Relaxed surfaces of CsCaF3 (Pm-3m)

Miller indices refer to the conventional cell with roughly a = 4.5 Å. A slab's termination, or an adsorbate's site, needn't be the most stable one. Unless it was free, the lattice is the bulk crystal's, which may come from another functional.

A (210) slab (12 Ca, 12 Cs and 36 F atoms), relaxed in r2SCAN:
60
Lattice="9.0355 0 0 0 10.102 0 0 0 28.5024" pbc="T T F"
F 0.067 3.958 8.334
Cs 2.246 8.757 8.343
F 2.36 1.839 8.915
F 6.704 2.06 9.08
Ca 9.021 2.07 9.254
F 4.308 6.953 9.3
F 0.178 7.151 9.3
Ca 4.536 1.865 9.368
Cs 6.954 5.36 9.767
Cs 2.124 5.114 10.13
F 0.135 0.041 10.166
F 4.424 10.038 10.203
F 4.457 3.073 11.115
Ca 4.536 8.01 11.225
Ca 9.013 8.136 11.234
F 0.021 2.956 11.252
F 2.258 8.134 11.297
F 6.775 8.085 11.333
F 9.024 6.072 12.218
Cs 2.227 0.968 12.313
Cs 6.804 0.965 12.29
F 4.504 6.057 12.291
F 2.249 4.011 13.213
Ca 4.515 4.037 13.19
F 6.767 3.982 13.214
Ca 9.018 4.059 13.229
F 4.517 9.106 13.244
F 9.025 9.171 13.262
F 4.512 1.996 14.195
Cs 2.252 7.081 14.247
F 9.03 2.045 14.307
Cs 6.77 7.061 14.255
F 4.507 4.971 15.24
F 6.767 0.03 15.29
Ca 9.033 0.004 15.312
F 2.249 0.059 15.288
F -0.001 5.037 15.259
Ca 4.5 10.084 15.273
Cs 2.286 3.076 16.213
Cs 6.745 3.072 16.189
F 9.022 8.086 16.211
F 4.506 8.071 16.285
F 6.775 6.009 17.206
F 2.257 6.058 17.169
F 4.539 1.084 17.25
Ca 4.495 6.007 17.269
Ca 0.018 6.133 17.277
F 8.975 0.968 17.388
F 4.653 3.999 18.337
F 8.942 4.105 18.299
Cs 6.642 9.029 18.372
Cs 2.436 8.783 18.736
Ca 0.018 2.175 19.134
Ca 4.503 1.971 19.248
F 4.696 6.992 19.202
F 8.825 7.19 19.203
F 2.186 1.981 19.422
F 6.878 2.202 19.587
F 4.585 0.083 20.168
Cs 6.764 5.386 20.159
